Relaxed crystal structures

LiAl3V2S8 (Imm2), relaxed in r2SCAN:
{"group": "Imm2", "cell": {"a": 7.067, "b": 7.003, "c": 10.169}, "sites": [["Li", "2a", 0, 0, 0], ["Al", "2b", 0, 0.5, 0.2517], ["V", "4d", 0, 0.2774, 0.6347], ["Al", "4c", 0.2635, 0, 0.3806], ["S", "4d", 0, 0.7624, 0.3891], ["S", "4c", 0.7674, 0, 0.623], ["S", "4d", 0, 0.7317, 0.8723], ["S", "4c", 0.7449, 0, 0.1443]]}

Ba2GaAl3S8 (Pm), relaxed in r2SCAN:
{"group": "Pm", "cell": {"a": 5.947, "b": 11.05, "c": 6.254, "beta": 118.33}, "sites": [["Ba", "2c", 0, 0.2501, 0], ["Ga", "1a", 0.2592, 0, 0.5139], ["Al", "1a", 0.7406, 0, 0.4796], ["Al", "1b", 0.2583, 0.5, 0.5166], ["Al", "1b", 0.743, 0.5, 0.4836], ["S", "2c", 0.5027, 0.1559, 0.4955], ["S", "1a", 0.853, 0, 0.1841], ["S", "1a", 0.1387, 0, 0.8075], ["S", "2c", 0.0007, 0.3456, 0.5003], ["S", "1b", 0.3338, 0.5, 0.1917], ["S", "1b", 0.6674, 0.5, 0.8086]]}

Ba2Al3BS8 (Pm), relaxed in r2SCAN:
{"group": "Pm", "cell": {"a": 11.503, "b": 11.01, "c": 6.179, "beta": 117.64}, "sites": [["Ba", "2c", 0, 0.2486, 0], ["Ba", "2c", 0.4793, 0.2513, 0.0022], ["B", "1a", 0.1156, 0, 0.5143], ["Al", "1a", 0.3549, 0, 0.499], ["Al", "1a", 0.6169, 0, 0.5204], ["Al", "1a", 0.8621, 0, 0.4803], ["S", "2c", 0.2206, 0.1416, 0.5176], ["S", "1a", 0.4123, 0, 0.1997], ["S", "1a", 0.5609, 0, 0.822], ["S", "2c", 0.7388, 0.1557, 0.5016], ["S", "1a", 0.9437, 0, 0.2145], ["S", "1a", 0.0706, 0, 0.7823], ["B", "1b", 0.3568, 0.5, 0.4883], ["Al", "1b", 0.6094, 0.5, 0.522], ["Al", "1b", 0.8559, 0.5, 0.481], ["Al", "1b", 0.116, 0.5, 0.5018], ["S", "2c", 0.4623, 0.3579, 0.4943], ["S", "1b", 0.6477, 0.5, 0.1925], ["S", "1b", 0.8203, 0.5, 0.814], ["S", "2c", -0.0146, 0.3451, 0.4888], ["S", "1b", 0.1811, 0.5, 0.2076], ["S", "1b", 0.3261, 0.5, 0.7765]]}

Be2Al3BS8 (P-4), relaxed in r2SCAN:
{"group": "P-4", "cell": {"a": 5.099, "c": 9.735}, "sites": [["B", "1a", 0, 0, 0], ["Al", "1d", 0.5, 0.5, 0.5], ["Be", "2g", 0, 0.5, 0.2333], ["Al", "2g", 0, 0.5, 0.7662], ["S", "4h", 0.2172, 0.2398, 0.1058], ["S", "4h", 0.2396, 0.7388, 0.3627]]}

Be3Al2SiS8 (P-4), relaxed in r2SCAN:
{"group": "P-4", "cell": {"a": 5.018, "c": 10.034}, "sites": [["Si", "1a", 0, 0, 0], ["Be", "1c", 0.5, 0.5, 0], ["Be", "2g", 0, 0.5, 0.2425], ["Al", "1b", 0, 0, 0.5], ["Al", "1d", 0.5, 0.5, 0.5], ["S", "4h", 0.2445, 0.2544, 0.1223], ["S", "4h", 0.246, 0.7444, 0.3627]]}

Be2SiS4 (I-4), relaxed in r2SCAN:
{"group": "I-4", "cell": {"a": 4.89, "c": 9.922}, "sites": [["Si", "2a", 0, 0, 0], ["Be", "2b", 0, 0, 0.5], ["Be", "2c", 0, 0.5, 0.25], ["S", "8g", 0.2487, 0.2515, 0.1268]]}

Be2Al3BS8 (P1), relaxed in r2SCAN:
{"group": "P1", "cell": {"a": 7.072, "b": 6.14, "c": 5.805, "alpha": 90.07, "beta": 89.76, "gamma": 90.37}, "sites": [["B", "1a", 0.25, 0.333, 0], ["Al", "1a", 0.754, 0.3344, 0.0046], ["Al", "1a", 0.2512, 0.6519, 0.5011], ["Al", "1a", 0.7498, 0.6704, 0.5082], ["Be", "1a", 0.0172, 0.825, 0.0087], ["Be", "1a", 0.4859, 0.1771, 0.4966], ["S", "1a", 0.251, 0.3202, 0.3382], ["S", "1a", 0.7426, 0.3211, 0.3937], ["S", "1a", 0.0056, 0.84, 0.3709], ["S", "1a", 0.4983, 0.8523, 0.3818], ["S", "1a", 0.2476, 0.6322, 0.8932], ["S", "1a", 0.7609, 0.6863, 0.8948], ["S", "1a", 0.4729, 0.1889, 0.8679], ["S", "1a", 0.0294, 0.1609, 0.8883]]}

Be2Al3BS8 (P-4), relaxed in HSE06:
{"group": "P-4", "cell": {"a": 5.096, "c": 9.727}, "sites": [["B", "1a", 0, 0, 0], ["Al", "1d", 0.5, 0.5, 0.5], ["Be", "2g", 0, 0.5, 0.2329], ["Al", "2g", 0, 0.5, 0.767], ["S", "4h", 0.2156, 0.2402, 0.1053], ["S", "4h", 0.2389, 0.7379, 0.362]]}

Be2Al3BS8 (C2), relaxed in r2SCAN:
{"group": "C2", "cell": {"a": 7.065, "b": 9.968, "c": 7.073, "beta": 89.79}, "sites": [["B", "2a", 0, 0, 0], ["Al", "2a", 0, 0.5005, 0], ["Al", "2b", 0, 0.0038, 0.5], ["Al", "2b", 0, 0.5029, 0.5], ["Be", "4c", 0.2434, 0.2517, 0.2354], ["S", "4c", 0.2234, 0.12, 0.0011], ["S", "4c", 0.2523, 0.1415, 0.4913], ["S", "4c", 0.9899, 0.8796, 0.2221], ["S", "4c", 0.4968, 0.8658, 0.2507]]}
